Relaxed crystal structures

Ba2CrRuO6 (P-6m2), relaxed in r2SCAN+U:
{"group": "P-6m2", "cell": {"a": 5.723, "c": 9.488}, "sites": [["Ba", "2g", 0, 0, 0.2761], ["Ba", "1c", "1/3", "2/3", 0], ["Ba", "1f", "2/3", "1/3", 0.5], ["Cr", "2h", "1/3", "2/3", 0.3664], ["Ru", "2i", "2/3", "1/3", 0.142], ["O", "3k", 0.1836, 0.8164, 0.5], ["O", "3j", 0.8156, 0.1844, 0], ["O", "6n", 0.5013, 0.4987, 0.2501]]}

Ba2CrRuO6 (R-3m), relaxed in r2SCAN+U:
{"group": "R-3m", "cell": {"a": 5.716, "c": 28.2}, "sites": [["Ba", "6c", 0, 0, 0.127], ["Ba", "6c", 0, 0, 0.2879], ["Cr", "3a", 0, 0, 0], ["Cr", "3b", 0, 0, 0.5], ["Ru", "6c", 0, 0, 0.41], ["O", "18h", 0.4856, 0.5144, 0.1223], ["O", "18h", 0.5008, 0.4992, 0.2936]]}
